Relaxed point defects in In3GeCaN5 (C2221)

Each is one defect in a periodic cell, named by the atoms that it adds and removes. Nearby atoms may have rearranged, and its site needn't be the most stable one. Unless it was free, the lattice is the bulk crystal's, which may come from another functional.

In in place of one N atom (Ca8Ge8In25N39, charge +2), loosely relaxed in r2SCAN:
80
Lattice="10.2881 0 0 5.1441 0 10.2671 -2.572 -11.2014 0" pbc="T T T"
N 3.755 -11.193 0.01
N 1.17 -8.746 0.09
N 6.267 -8.974 0.19
N 4.065 -6.802 0.247
N -1.114 -6.729 0.196
Ge 0.006 -7.805 1.24
Ca 5.086 -3.294 1.237
In 2.552 -9.929 1.278
Ge 5.168 -7.881 1.304
In 2.581 -5.642 1.314
In 7.716 -5.556 1.275
Ca 0.015 -3.362 1.291
In 7.648 -1.106 1.338
In 7.721 -10.095 1.365
In 2.578 -1.259 1.838
N 9.213 -8.896 2.342
N 6.288 -6.785 2.316
N 1.087 -6.779 2.368
N 4.023 -8.842 2.451
N 9.021 -0.043 2.64
N 1.444 -11.178 2.68
N 3.684 -4.417 2.717
N 8.847 -4.446 2.737
N 6.595 -2.377 2.747
N 1.39 -2.53 2.972
In 5.219 -5.564 3.704
Ca 7.791 -7.686 3.799
In 10.311 -5.598 3.822
Ge 7.753 -3.393 3.836
In 5.144 -10.001 3.887
In 0.069 -9.945 3.868
Ca 2.623 -7.634 3.898
In 10.239 -1.238 3.943
Ge 2.61 -3.52 3.972
In 5.206 -1.256 3.966
N 6.709 -4.526 4.859
N 8.977 -11.143 5.045
N 1.527 -4.613 4.993
N 8.819 -2.411 5.048
N 3.728 -2.434 5.052
N 3.833 -11.179 5.19
N 6.291 -8.731 5.229
N 1.165 -8.784 5.306
N 4.135 -6.496 5.289
N 9.253 -6.712 5.35
In 7.8 -9.867 6.311
Ge 5.179 -7.642 6.296
Ca 5.182 -3.727 6.345
In 12.768 -1.175 6.315
In 2.596 -9.949 6.434
Ge 10.334 -7.782 6.438
In 7.763 -5.598 6.388
Ca 10.289 -3.578 6.43
In 7.747 -1.128 6.409
In 2.603 -5.632 6.517
N 4.003 -8.593 7.388
N 6.602 -11.128 7.533
N 9.199 -8.793 7.549
N 6.228 -6.631 7.476
N 11.526 -11.184 7.612
N 11.397 -6.734 7.571
N 11.683 -2.351 7.84
N 8.78 -4.465 7.965
N 3.647 -4.35 7.978
N 6.534 -2.293 7.957
In 4.553 -1.643 8.619
In 5.331 -9.671 8.652
Ca 7.762 -7.615 8.95
In 10.265 -1.125 8.921
In 10.236 -10.04 8.986
Ca 12.847 -7.821 9.042
In 10.25 -5.671 9.035
In 5.109 -5.605 9.018
Ge 7.666 -3.449 9.035
Ge 12.673 -3.438 9.026
In 6.889 -0.617 9.639
N 6.612 -4.503 10.117
N 11.637 -4.491 10.114
N 8.625 -2.127 10.091
N 13.769 -2.44 10.2

In in place of one N atom (Ca8Ge8In25N39, charge +4), loosely relaxed in r2SCAN:
80
Lattice="10.2881 0 0 5.1441 0 10.2671 -2.572 -11.2014 0" pbc="T T T"
N 6.378 -0.018 0.03
N 6.233 -8.844 0.154
N 1.262 -8.672 0.154
N -1.092 -6.785 0.192
N 4.153 -6.607 0.33
Ca 5.196 -3.502 1.227
In 2.592 -9.958 1.269
In 7.649 -9.923 1.336
Ge 0.027 -7.788 1.291
Ge 5.163 -7.793 1.341
In 7.74 -5.629 1.313
Ca -0.021 -3.518 1.314
In 7.678 -1.185 1.334
In 2.571 -5.593 1.378
In 2.792 -1.411 1.74
N 9.224 -8.928 2.335
N 4.025 -8.834 2.414
N 6.288 -6.76 2.409
N 1.066 -6.725 2.405
N 9.063 -0.032 2.549
N 1.418 -11.162 2.645
N 3.664 -4.336 2.744
N 6.588 -2.412 2.739
N 8.798 -4.491 2.802
N 1.381 -2.44 2.831
In 5.119 -10.041 3.812
Ca 7.751 -7.8 3.833
In 5.169 -5.532 3.776
In -0.01 -10.036 3.885
Ca 2.548 -7.755 3.867
In 10.263 -5.624 3.887
Ge 2.553 -3.441 3.948
Ge 7.716 -3.419 3.873
In 5.182 -1.272 3.903
In 10.243 -1.224 3.892
N 1.466 -4.519 4.965
N 6.609 -4.458 4.967
N 8.823 -2.386 5.012
N 3.659 -2.349 5.011
N 3.786 -11.186 5.136
N 8.883 -11.17 5.146
N 4.048 -6.614 5.229
N 6.225 -8.868 5.25
N 1.067 -8.839 5.302
N 9.161 -6.761 5.346
Ge 5.071 -7.754 6.224
In 7.731 -1.112 6.314
In 2.516 -9.989 6.394
In 7.719 -9.892 6.421
Ge 10.264 -7.804 6.43
In 7.646 -5.683 6.383
In 2.582 -5.604 6.424
Ca 10.233 -3.587 6.438
Ca 5.158 -3.428 6.412
In 12.77 -1.174 6.377
N 3.899 -8.688 7.393
N 6.172 -6.927 7.522
N 11.348 -6.701 7.479
N 9.131 -8.783 7.601
N 11.515 -11.163 7.661
N 6.385 -11.143 7.806
N 11.722 -2.422 7.833
N 8.721 -4.581 7.943
N 3.691 -4.451 7.887
N 6.62 -2.227 7.974
In 5.486 -9.168 8.637
In 4.752 -1.351 8.862
In 10.221 -9.993 9.006
Ca 12.785 -7.704 8.982
Ca 7.888 -7.411 9.031
In 5.098 -5.651 8.972
In 10.329 -5.611 9
Ge 7.668 -3.513 9.012
Ge 12.829 -3.457 8.973
In 10.399 -1.2 8.959
In 7.398 -0.589 9.35
N 6.6 -4.556 10.083
N 11.806 -4.533 10.061
N 8.732 -2.257 10.092
N 13.884 -2.44 10.178

In in place of one N atom (Ca8Ge8In25N39, charge -2), loosely relaxed in r2SCAN:
80
Lattice="10.2881 0 0 5.1441 0 10.2671 -2.572 -11.2014 0" pbc="T T T"
N 1.235 -8.669 0.147
N 6.07 -8.791 0.172
N -1.093 -6.769 0.178
N 4 -6.625 0.265
In 7.77 -5.586 1.237
Ca 0.048 -3.211 1.199
In 2.556 -9.943 1.294
Ge 0.022 -7.78 1.286
Ge 5.041 -7.755 1.304
In 2.511 -5.511 1.301
Ca 5.201 -3.559 1.272
In 7.692 -1.12 1.262
In 7.508 -9.748 1.516
In 2.776 -1.324 1.531
N 6.26 -6.739 2.309
N 1.092 -6.691 2.368
N 3.978 -8.778 2.48
N 9.19 -8.668 2.527
N 1.49 -11.185 2.704
N 6.361 -11.175 2.669
N 8.879 -4.417 2.679
N 6.615 -2.376 2.712
N 3.671 -4.444 2.779
N 1.488 -2.482 2.88
In 0.03 -10.001 3.82
In 5.171 -5.606 3.752
In 10.315 -5.548 3.815
Ge 7.768 -3.393 3.797
In 10.279 -1.216 3.824
In 5.075 -9.995 3.927
Ca 2.548 -7.633 3.888
Ca 7.755 -7.518 3.91
In 5.223 -1.263 3.949
Ge 2.608 -3.466 3.966
N 6.727 -4.569 4.808
N 8.951 -11.171 5.038
N 1.533 -4.579 5.005
N 8.856 -2.404 4.97
N 3.738 -2.417 5.051
N 6.302 -8.748 5.228
N 6.405 -0.014 5.227
N 1.139 -8.823 5.29
N 4.105 -6.6 5.297
N 9.298 -6.64 5.394
In 7.763 -9.939 6.326
Ge 5.181 -7.708 6.333
Ca 5.148 -3.756 6.324
In 12.768 -1.196 6.337
Ge 10.321 -7.82 6.431
In 7.756 -5.547 6.421
Ca 10.267 -3.564 6.406
In 7.732 -1.218 6.442
In 2.574 -9.986 6.455
In 2.57 -5.695 6.507
N 4.07 -8.708 7.411
N 9.151 -8.804 7.536
N 6.225 -6.637 7.461
N 11.438 -6.865 7.589
N 9.164 -0.01 7.57
N 14.046 -0.015 7.573
N 6.606 -2.598 7.686
N 11.669 -2.397 7.802
N 3.624 -4.467 7.912
N 8.827 -4.543 7.948
In 4.903 -1.475 8.708
In 5.349 -9.85 8.785
In 10.245 -10.065 8.971
Ca 7.759 -7.58 8.963
In 10.307 -5.694 8.999
In 5.099 -5.597 9.001
Ge 7.712 -3.434 8.979
Ge 12.741 -3.442 8.951
In 10.24 -1.238 8.979
Ca 12.913 -7.98 9.075
N 11.744 -4.565 10.037
N 6.571 -4.45 10.061
N 8.9 -2.505 10.114
N 13.784 -2.436 10.081
In 6.337 -0.05 10.238
N 8.887 -11.197 10.263

In in place of one N atom (Ca8Ge8In25N39, charge +3, atomic moments summing to 0.6 μB), loosely relaxed in r2SCAN:
80
Lattice="10.2881 0 0 5.1441 0 10.2671 -2.572 -11.2014 0" pbc="T T T"
N 6.386 -0.011 0.027
N 1.289 -8.629 0.147
N 6.208 -8.79 0.156
N -1.101 -6.783 0.19
N 4.153 -6.558 0.341
In 7.638 -10.06 1.185
In 2.596 -9.948 1.261
Ge 0.005 -7.811 1.279
Ge 5.158 -7.76 1.348
In 7.744 -5.624 1.311
Ca 5.2 -3.596 1.251
Ca -0.02 -3.505 1.306
In 7.668 -1.2 1.337
In 2.543 -5.599 1.388
In 2.831 -1.396 1.721
N 9.192 -8.995 2.262
N 4.018 -8.811 2.416
N 1.032 -6.74 2.408
N 6.274 -6.715 2.429
N 9.034 -0.029 2.561
N 1.453 -11.152 2.663
N 6.569 -2.425 2.738
N 8.786 -4.471 2.807
N 3.639 -4.365 2.772
N 1.396 -2.418 2.817
In -0.018 -10.037 3.849
In 5.101 -10.049 3.807
Ca 7.732 -7.875 3.772
In 5.155 -5.519 3.828
Ca 2.531 -7.753 3.863
In 10.238 -5.628 3.884
Ge 2.538 -3.433 3.95
Ge 7.7 -3.407 3.885
In 5.18 -1.281 3.912
In 10.238 -1.214 3.88
N 11.731 -4.516 4.96
N 6.577 -4.408 5.008
N 3.654 -2.358 5.019
N 8.816 -2.374 5.013
N 8.893 -11.168 5.129
N 3.781 -11.195 5.151
N 6.214 -8.873 5.244
N 4.03 -6.644 5.239
N 1.054 -8.846 5.289
N 9.123 -6.797 5.308
Ge 5.063 -7.775 6.235
In 7.736 -1.105 6.341
In 2.499 -9.995 6.402
In 7.73 -9.892 6.402
Ge 10.249 -7.806 6.411
In 7.623 -5.699 6.36
In 2.579 -5.594 6.412
Ca 10.22 -3.578 6.435
In 12.777 -1.164 6.383
Ca 5.162 -3.325 6.499
N 3.905 -8.715 7.413
N 6.17 -6.941 7.519
N 11.334 -6.697 7.452
N 9.117 -8.765 7.593
N 11.49 -11.156 7.663
N 6.457 -11.159 7.767
N 11.741 -2.447 7.812
N 8.703 -4.608 7.92
N 3.702 -4.475 7.872
N 6.64 -2.173 8.045
In 5.517 -9.204 8.639
In 10.215 -9.961 9.009
Ca 12.78 -7.696 8.975
Ca 7.896 -7.374 9.025
In 5.099 -5.664 8.968
In 10.334 -5.599 8.986
Ge 7.68 -3.524 9.016
Ge 12.865 -3.454 8.96
In 10.443 -1.234 8.965
In 4.797 -1.123 9.072
In 7.54 -0.604 9.393
N 11.829 -4.54 10.037
N 6.595 -4.567 10.079
N 8.821 -2.367 10.097
N 13.885 -2.44 10.169

In in place of one N atom (Ca8Ge8In25N39, charge -1, atomic moments summing to 0.7 μB), relaxed in r2SCAN:
80
Lattice="10.2881 0 0 5.1441 0 10.2671 -2.572 -11.2014 0" pbc="T T T"
N 3.747 -11.198 0.003
N 1.193 -8.728 0.13
N 6.049 -8.768 0.166
N -1.1 -6.773 0.166
N 3.987 -6.611 0.257
In 7.762 -5.601 1.233
Ca 0.03 -3.258 1.24
In 2.545 -9.955 1.298
Ge 0.006 -7.797 1.268
Ge 5.019 -7.742 1.304
In 2.502 -5.508 1.305
Ca 5.21 -3.572 1.277
In 7.682 -1.114 1.286
In 7.439 -9.752 1.507
In 2.768 -1.402 1.519
N 6.245 -6.737 2.308
N 1.077 -6.71 2.354
N 3.958 -8.775 2.479
N 9.17 -8.724 2.482
N 6.349 -11.176 2.691
N 8.865 -4.443 2.688
N 6.616 -2.385 2.715
N 4.025 -0.021 2.666
N 3.663 -4.439 2.781
N 1.475 -2.491 2.89
In 0.03 -10.013 3.81
In 5.176 -5.592 3.757
In 10.313 -5.561 3.819
Ge 7.769 -3.402 3.803
In 10.281 -1.209 3.837
In 5.063 -9.98 3.933
Ca 2.548 -7.604 3.897
Ca 7.757 -7.532 3.889
In 5.21 -1.271 3.934
Ge 2.604 -3.47 3.979
N 6.734 -4.569 4.824
N 8.97 -11.177 5.05
N 1.53 -4.59 5.008
N 8.857 -2.406 4.971
N 3.741 -2.421 5.059
N 6.303 -8.742 5.227
N 6.391 -0.019 5.214
N 1.137 -8.83 5.278
N 4.113 -6.574 5.308
N 9.295 -6.665 5.383
In 7.774 -9.929 6.316
Ge 5.189 -7.691 6.33
Ca 5.171 -3.748 6.326
In 2.58 -9.971 6.435
Ge 10.328 -7.823 6.428
In 7.773 -5.567 6.419
Ca 10.284 -3.54 6.411
In 7.742 -1.205 6.419
In 12.795 -1.183 6.352
In 2.58 -5.673 6.524
N 4.067 -8.696 7.394
N 9.163 -8.809 7.536
N 6.239 -6.641 7.473
N 11.523 -11.199 7.614
N 11.437 -6.851 7.585
N 9.18 -0.017 7.554
N 6.605 -2.528 7.736
N 11.696 -2.376 7.816
N 8.826 -4.518 7.936
N 3.652 -4.431 7.921
In 5.345 -9.862 8.716
In 4.899 -1.515 8.678
In 10.237 -10.059 8.981
Ca 7.756 -7.613 8.972
In 10.305 -5.677 8.995
In 5.109 -5.598 9.003
Ge 7.723 -3.431 8.991
Ge 12.763 -3.421 8.963
In 10.251 -1.232 8.979
Ca 12.902 -7.979 9.063
N 11.762 -4.548 10.034
N 6.569 -4.43 10.067
N 8.917 -2.506 10.115
N 13.824 -2.397 10.098
In 6.36 -0.007 10.265

In in place of one Ca atom (Ca7Ge8In25N40, charge +1), relaxed in r2SCAN:
80
Lattice="10.2881 0 0 5.1441 0 10.2671 -2.572 -11.2014 0" pbc="T T T"
N 6.261 -8.851 0.14
N 1.095 -8.834 0.14
N 4.056 -6.766 0.198
N -1.099 -6.723 0.213
In 2.565 -9.956 1.274
In 7.719 -9.972 1.283
Ge -0.005 -7.813 1.282
Ge 5.146 -7.842 1.279
In 2.589 -5.617 1.267
In 7.695 -5.611 1.291
Ca -0.002 -3.477 1.281
In 5.141 -3.423 1.279
In 2.577 -1.12 1.295
In 7.705 -1.118 1.263
N 1.1 -6.731 2.349
N 4.032 -8.849 2.417
N 9.176 -8.835 2.418
N 6.233 -6.763 2.359
N 1.346 -11.178 2.572
N 6.525 -2.391 2.636
N 9.053 -0.005 2.561
N 3.755 -4.4 2.672
N 1.476 -2.353 2.697
N 8.783 -4.475 2.757
In 5.153 -5.625 3.832
In 10.293 -5.604 3.826
Ge 2.608 -3.353 3.812
Ge 7.683 -3.408 3.819
In 10.282 -1.233 3.837
In -0.012 -10.037 3.86
In 5.149 -10.037 3.854
Ca 2.563 -7.75 3.857
Ca 7.73 -7.723 3.865
In 5.131 -1.205 3.853
N 1.543 -4.481 4.855
N 6.6 -4.457 4.916
N 8.79 -2.373 4.937
N 3.704 -2.372 4.982
N 6.377 -0.009 5.128
N 11.505 -0.015 5.132
N 1.1 -8.839 5.294
N 6.256 -8.829 5.285
N 4.052 -6.714 5.326
N 9.217 -6.691 5.345
In 2.572 -9.978 6.413
In 7.71 -9.976 6.414
Ge 5.141 -7.799 6.408
Ge 10.286 -7.799 6.42
In 2.571 -5.584 6.411
In 7.714 -5.567 6.412
Ca 10.295 -3.5 6.369
In 7.713 -1.175 6.412
In 12.859 -1.164 6.412
Ca 5.13 -3.496 6.46
N 4.035 -8.832 7.534
N 9.172 -8.83 7.54
N 6.216 -6.694 7.479
N 11.378 -6.714 7.496
N 3.921 -0.014 7.694
N 9.051 -0.011 7.695
N 11.726 -2.374 7.841
N 8.823 -4.456 7.909
N 6.638 -2.37 7.89
N 3.596 -4.484 7.97
In 5.137 -10.039 8.969
In 10.29 -10.034 8.965
Ca 7.697 -7.728 8.966
Ca 12.867 -7.736 8.974
In 5.137 -5.605 8.999
In 10.27 -5.626 8.99
Ge 7.743 -3.407 9.009
Ge 12.819 -3.356 9.014
In 5.143 -1.231 8.991
In 10.297 -1.207 8.969
N 6.645 -4.476 10.071
N 13.951 -2.355 10.128
N 11.668 -4.401 10.151
N 8.902 -2.388 10.19
N 8.935 -11.18 10.251
N 6.378 -0.004 10.263

In in place of one Ge atom (Ca8Ge7In25N40, charge -1), relaxed in r2SCAN:
80
Lattice="10.2881 0 0 5.1441 0 10.2671 -2.572 -11.2014 0" pbc="T T T"
N 1.273 -0.075 0.005
N 3.944 -6.595 0.086
N 1.09 -8.858 0.159
N -1.068 -6.699 0.213
In 7.765 -10.016 1.249
In 2.523 -10.01 1.318
In 5.146 -7.86 1.285
Ge -0.002 -7.809 1.281
In 2.53 -5.549 1.251
In 7.761 -5.543 1.312
Ca 5.163 -3.565 1.296
Ca -0.02 -3.419 1.271
In 2.592 -1.226 1.286
In 7.697 -1.116 1.279
N 1.071 -6.71 2.346
N 9.191 -8.855 2.404
N 6.353 -6.59 2.48
N 6.494 -11.187 2.566
N 3.875 -8.982 2.583
N 3.882 -0.063 2.576
N 1.453 -2.386 2.721
N 6.6 -2.351 2.703
N 3.641 -4.499 2.789
N 8.836 -4.382 2.789
In 0.024 -10.041 3.839
In 10.256 -5.606 3.836
Ge 2.556 -3.414 3.848
In 10.299 -1.212 3.832
In 5.099 -10.107 3.897
Ca 7.7 -7.809 3.853
Ca 2.572 -7.633 3.868
In 5.182 -5.552 3.899
Ge 7.724 -3.334 3.862
In 5.129 -1.253 3.856
N 1.474 -4.501 4.918
N 6.637 -4.37 4.977
N 3.663 -2.397 4.977
N 8.841 -2.309 4.982
N 8.948 -11.191 5.119
N 6.344 -0.068 5.183
N 6.227 -8.88 5.307
N 1.121 -8.821 5.27
N 9.172 -6.742 5.322
N 4.091 -6.696 5.375
In 2.569 -9.972 6.411
In 7.719 -9.986 6.421
Ge 5.149 -7.82 6.434
Ge 10.284 -7.807 6.4
In 2.58 -5.568 6.422
In 7.709 -5.575 6.41
Ca 10.29 -3.458 6.385
Ca 5.142 -3.415 6.447
In 7.726 -1.163 6.443
In 12.85 -1.175 6.386
N 9.202 -8.863 7.526
N 6.258 -6.746 7.505
N 11.353 -6.697 7.461
N 4.024 -8.837 7.563
N 3.928 -0.057 7.639
N 9.073 -0.001 7.72
N 11.746 -2.369 7.835
N 3.672 -4.459 7.911
N 8.792 -4.401 7.852
N 6.616 -2.334 7.867
In 10.323 -10.094 8.932
In 10.257 -5.555 8.94
In 5.128 -10.058 8.994
Ca 7.728 -7.802 8.985
Ca 12.863 -7.645 8.969
In 5.168 -5.597 8.981
Ge 7.72 -3.368 8.977
Ge 12.862 -3.377 8.979
In 5.141 -1.222 8.98
In 10.296 -1.242 8.995
N 11.797 -4.487 10.035
N 6.588 -4.393 10.048
N 8.869 -2.411 10.129
N 13.944 -2.324 10.107
N 8.927 -11.177 10.252
N 11.559 -8.987 10.25
